Relaxed structures: amorphous C75B20Si5 at 2.945 g/cm³

A learned potential made each cell by melting and quenching, and DFT then relaxed it at 0 K.

A cell of the glass, at a fixed density (20 B, 75 C and 5 Si atoms), relaxed in r2SCAN+rVV10:
100
Lattice="8.917 0 0 0 8.917 0 0 0 8.917" pbc="T T T"
C 3.434 5.914 0.145
C 8.106 5.932 0.204
C 4.379 7.128 0.242
C 0.083 8.166 0.164
C 2.556 3.174 0.408
Si 5.856 3.895 0.464
C 1.451 4.123 0.606
C 6.618 5.623 0.649
C 1.17 7.249 0.647
C 2.376 0.44 0.907
C 3.998 3.78 1.046
B 6.814 2.281 1.261
C 6.771 8.542 1.286
C 8.51 2.041 1.405
C 3.609 5.174 1.398
C 0.263 6.24 1.418
C 4.616 0.505 1.499
C 1.967 8.165 1.484
C 3.435 1.216 1.611
C 4.597 7.881 1.601
C 8.236 8.5 1.637
C 6.007 0.95 1.653
C 3.236 2.703 1.691
B 0.981 4.906 1.85
B 6.714 6.23 2.135
C 6.001 7.623 2.154
C 8.351 7.079 2.386
C 8.653 0.859 2.459
B 0.081 3.268 2.472
C 3.808 5.859 2.619
C 3.771 7.341 2.773
C 2.449 8.008 2.864
C 7.524 2.933 3.073
B 2.695 3.263 3.053
B 2.659 0.65 3.204
C 6.143 0.827 3.241
C 7.515 1.439 3.436
C 6.407 3.733 3.406
C 1.047 0.796 3.483
B 1.155 4.607 3.489
B 6.542 5.27 3.495
C 5.971 8.208 3.534
C 1.267 3.078 3.561
C 5.204 3.089 3.781
C 4.19 5.315 3.828
C 8.351 7.257 3.852
C 5.161 1.663 4.044
C 4.019 3.883 4.023
C 4.591 7.659 4.059
B 1.401 8.182 4.067
C 3.78 1.07 4.366
C 0.974 1.965 4.47
C 7.005 7.636 4.479
C 1.139 5.573 4.686
C 6.44 6.141 4.812
C 4.785 6.311 4.797
C 0.46 6.881 4.791
C 4.05 8.655 5.035
Si 8.207 1.912 5.108
B 3.328 3.415 5.31
B 5.775 1.39 5.5
C 3.293 1.936 5.511
C 1.825 1.712 5.711
C 2.718 8.279 5.695
C 1.686 0.275 5.928
C 1.686 5.279 5.924
C 6.998 8.275 5.857
C 5.292 0.039 6.012
C 8.016 0.457 6.264
C 7.603 3.204 6.272
C 6.829 5.882 6.263
C 4.322 6.355 6.329
C 0.328 7.21 6.31
C 2.493 4.151 6.37
C 6.521 2.148 6.64
B 6.759 4.444 6.621
C 0.472 8.726 6.64
B 2.934 7.135 6.704
B 7.741 7.07 6.799
B 1.578 2.819 6.908
C 1.343 6.278 6.949
B 5.647 6.373 7.14
B 3.96 1.754 7.216
C 5.249 2.662 7.207
C 8.848 3.245 7.296
C 4.683 0.27 7.443
Si 3.848 4.921 7.447
C 7.199 1.102 7.457
C 5.472 4.004 7.487
B 3.879 7.967 7.921
B 6.13 0.151 7.98
C 0.696 0.284 8.132
C 2.502 2.192 8.106
Si 0.331 4.76 8.209
B 2.075 6.584 8.407
C 7.938 7.312 8.412
Si 8.558 1.86 8.481
C 1.939 0.902 8.6
C 5.762 6.668 8.703
C 6.624 7.898 8.798

A cell of the glass, at a fixed density (20 B, 75 C and 5 Si atoms), relaxed in r2SCAN+rVV10:
100
Lattice="8.917 0 0 0 8.917 0 0 0 8.917" pbc="T T T"
Si 0.82 6.284 0.012
C 3.845 5.443 0.22
C 6.136 8.348 0.248
C 4.34 6.697 0.381
C 1.076 4.331 0.601
C 7.21 4.305 0.94
B 6.923 5.752 0.927
B 7.273 7.388 0.916
C 8.438 0.274 1.188
B 4.673 2.615 1.204
B 8.646 3.797 1.202
C 5.574 0.199 1.299
C 0.932 0.747 1.262
C 7.603 1.635 1.268
C 3.282 0.368 1.439
C 2.157 4.041 1.506
C 3.388 4.865 1.524
C 1.954 8.64 1.532
C 6.093 1.485 1.641
C 4.317 7.032 1.793
B 1.704 7.134 1.875
C 3.464 1.826 1.981
C 4.649 4.072 1.976
B 6.147 4.593 2.01
B 5.799 6.448 2.122
C 8.116 8.034 2.134
C 4.418 8.501 2.098
C 8.487 2.585 2.17
B 2.145 2.691 2.246
C 3.086 6.253 2.337
C 0.875 1.795 2.435
C 0.264 7.082 2.529
C 7.147 8.3 3.269
Si 6.071 0.956 3.398
B 5.155 3.724 3.401
C 3.542 1.897 3.51
C 6.292 7.075 3.514
B 7.849 3.187 3.595
C 6.673 4.352 3.567
B 7.169 5.819 3.691
C 8.735 6.189 3.693
C 4.522 8.703 3.674
C 3.112 5.944 3.79
C 0.929 1.291 3.904
C 0.77 5.069 4.023
C 4.617 2.595 4.172
C 3.378 0.614 4.3
C 0.365 3.754 4.297
C 1.907 0.209 4.389
C 5.138 7.415 4.435
C 2.083 5.384 4.49
C 7.864 8.485 4.529
C 8.561 0.918 4.646
C 7.45 1.939 4.561
C 1.384 2.637 4.561
C 4.315 6.099 4.642
B 5.467 4.861 4.69
C 8.78 7.328 4.909
B 1.381 7.802 4.924
B 6.369 1.353 5.47
C 4.942 1.995 5.549
C 3.857 0.938 5.755
Si 8.18 3.454 5.822
C 6.816 8.778 5.751
C 5.604 7.853 5.926
C 1.485 0.206 6.004
C 1.715 2.558 6.044
C 2.374 5.141 5.995
C 0.103 0.746 6.111
C 3.702 5.981 6.091
C 5.674 4.435 6.17
B 3.277 7.429 6.422
C 4.351 8.604 6.424
B 2.53 1.316 6.531
C 8.433 7.166 6.464
C 1.849 7.766 6.458
C 4.982 3.087 6.582
C 0.307 2.185 6.672
C 2.315 3.739 6.739
C 8.011 8.643 6.717
C 7.113 4.567 6.763
C 4.881 5.499 6.921
C 1.306 5.565 6.989
C 5.784 6.756 7.109
C 0.86 6.948 7.115
B 7.323 6.198 7.218
B 3.699 3.509 7.284
B 1.41 4.431 7.916
C 4.237 8.538 7.891
C 2.442 1.149 8.117
C 0.218 2.022 8.143
C 4.384 4.706 8.098
Si 6.726 3.5 8.264
Si 7.621 0.172 8.413
B 4.85 3.138 8.399
C 5.172 7.495 8.365
C 7.765 2.029 8.644
C 3.4 0.356 8.755
C 1.264 1.427 8.824
C 7.88 6.429 8.798

A cell of the glass, at a fixed density (20 B, 75 C and 5 Si atoms), relaxed in r2SCAN+rVV10:
100
Lattice="8.917 0 0 0 8.917 0 0 0 8.917" pbc="T T T"
C 5.769 8.72 0.042
C 5.202 4.385 0.233
C 3.395 0.646 0.385
C 2.413 4.295 0.356
C 6.594 4.52 0.371
C 4.597 5.664 0.357
C 6.956 6.035 0.553
C 8.701 8.828 0.583
C 0.026 3.374 0.665
C 0.996 0.489 0.812
C 2.573 7.018 0.915
C 7.844 2.475 1.072
C 5.232 7.881 1.146
B 3.654 8.146 1.059
C 3.301 2.008 1.172
B 3.317 5.312 1.174
C 5.606 6.442 1.226
B 1.352 3.711 1.356
C 6.152 0.202 1.455
B 7.163 3.759 1.645
C 7.72 0.108 1.778
Si 8.263 6.164 2.022
C 0.97 1.274 2.1
C 8.317 1.54 2.125
C 2.037 2.425 2.056
Si 5.006 1.626 2.246
B 2.213 6.368 2.258
C 1.029 5.383 2.431
C 3.967 4.958 2.597
C 5.254 5.837 2.768
C 8.014 7.899 2.828
C 7.52 4.636 2.871
C 3.901 8.065 3.344
C 0.924 4.4 3.422
C 3.917 0.544 3.506
C 1.2 0.766 3.545
B 7.918 2.219 3.505
C 2.557 2.657 3.46
C 5.054 7.221 3.538
C 6.152 2.39 3.607
C 2.801 7.044 3.589
B 3.59 3.902 3.68
C 6.375 5.048 3.697
C 8.507 3.848 3.764
B 0.045 8.577 3.906
C 2.603 1.25 3.999
Si 6.691 7.744 4.111
C 2.036 3.838 4.237
B 4.003 6.275 4.24
C 8.895 1.141 4.377
B 5.356 1.197 4.43
C 5.971 3.688 4.431
Si 1.55 7.682 4.714
C 6.875 6.031 4.847
C 4.563 3.904 4.943
C 6.367 0.248 5.233
C 8.337 4.159 5.336
C 4.516 5.409 5.439
C 2.671 1.143 5.459
C 8.192 5.667 5.452
C 7.02 3.466 5.61
Si 7.753 1.461 5.714
C 1.921 3.831 5.797
B 0.298 6.701 5.815
B 4.1 1.418 5.933
C 5.834 5.92 5.885
C 4.387 2.884 6.028
C 2.373 8.701 5.974
B 2.625 2.385 6.408
C 0.502 3.768 6.363
C 3.654 5.585 6.602
B 5.932 8.638 6.594
C 2.533 4.787 6.744
C 3.498 8.196 6.709
C 6.512 3.691 6.915
C 4.486 0.293 6.956
C 5.227 3.095 7.161
C 5.876 6.208 7.208
C 3.445 6.914 7.345
C 0.709 7.314 7.338
B 8.474 6.224 7.352
B 1.554 8.59 7.402
C 8.231 1.452 7.482
B 0.52 2.505 7.492
C 0.412 4.836 7.551
C 2.102 2.148 7.914
C 4.565 6.148 7.853
C 6.749 8.194 7.906
C 1.829 5.068 8.01
C 7.041 6.653 8.017
B 8.113 0.033 8.093
C 7.222 3.783 8.134
C 5.473 2.051 8.304
B 2.093 6.665 8.287
C 4.719 0.731 8.379
C 8.613 3.969 8.407
B 7.092 2.17 8.541
C 2.01 0.687 8.571
C 4.594 3.242 8.556
C 3.118 2.989 8.89

A cell of the glass, at a fixed density (20 B, 75 C and 5 Si atoms), relaxed in r2SCAN+rVV10:
100
Lattice="8.917 0 0 0 8.917 0 0 0 8.917" pbc="T T T"
B 2.648 0.387 0.009
C 1.014 7.179 0.114
C 8.617 7.972 0.103
C 0.581 1.596 0.21
C 6.066 4.235 0.239
C 8.497 2.702 0.52
C 2.915 4.421 0.555
C 7.089 5.223 0.723
B 0.321 4.158 0.829
C 4.023 6.703 0.88
C 1.686 1.03 1.028
B 4.462 2.169 1.197
C 5.842 3.088 1.229
C 2.933 5.722 1.368
C 1.45 6.431 1.418
B 4.018 8.094 1.459
B 5.672 8.77 1.544
B 7.36 2.55 1.625
C 3.29 3.272 1.585
B 2.079 2.373 1.729
Si 7.633 8.286 1.672
C 0.66 5.216 1.935
C 1.524 0.178 2.227
B 6.874 5.557 2.242
C 5.208 1.067 2.397
Si 5.304 6.823 2.4
B 1.415 7.589 2.486
C 3.004 8.577 2.612
C 5.927 3.327 2.664
C 3.344 5.289 2.756
C 7.327 6.86 2.846
C 1.095 2.486 2.854
C 3.484 3.916 2.895
C 8.218 0.6 3.042
B 3.947 0.817 3.129
C 7.518 1.919 3.148
C 0.812 1.048 3.19
C 6.262 4.529 3.22
C 6.029 1.945 3.339
C 0.501 4.904 3.256
C 0.402 3.462 3.496
C 3.884 6.32 3.629
B 2.806 7.437 3.727
C 3.503 3.139 4.127
C 1.254 7.245 4.067
C 7.096 7.426 4.129
C 8.326 2.802 4.333
C 7.933 8.635 4.31
C 3.953 1.704 4.362
C 0.665 5.878 4.42
C 1.113 0.792 4.639
B 6.088 4.494 4.747
C 5.485 1.831 4.761
C 0.504 8.348 4.819
B 4.148 5.794 5.031
C 6.091 7.114 5.113
C 7.432 3.616 5.201
C 3.096 3.607 5.335
B 1.548 4.967 5.346
C 7.358 0.455 5.406
C 0.296 1.88 5.389
C 6.009 3.051 5.533
C 5.61 5.781 5.52
Si 2.821 0.824 5.58
C 8.652 5.905 5.641
C 3.02 5.039 5.725
C 5.974 0.591 5.78
C 5.367 8.127 5.865
C 8.135 1.255 6.103
C 8.202 4.55 6.173
C 3.846 8.045 6.217
C 2.638 2.566 6.289
C 0.587 8.039 6.262
C 1.115 2.635 6.47
C 0.745 4.119 6.451
C 8.893 6.862 6.663
C 5.705 2.751 7.002
B 5.905 5.36 6.968
C 6.159 1.269 7.17
C 2.847 5.297 7.214
B 1.423 8.885 7.241
C 7.328 4.803 7.345
B 3.137 6.979 7.421
B 4.837 7.683 7.428
C 7.66 1.397 7.491
Si 3.897 2.718 7.597
C 1.533 4.681 7.592
B 1.106 1.625 7.687
C 6.66 3.542 7.939
C 3.721 4.462 8.176
C 8.701 6.701 8.16
B 8.702 0.446 8.309
C 7.703 2.634 8.261
C 5.045 5.12 8.255
C 2.157 7.9 8.288
Si 5.29 0.314 8.538
C 7.842 5.563 8.528
C 4.616 6.529 8.508
C 3.884 1.371 8.796
C 1.543 4.245 8.853
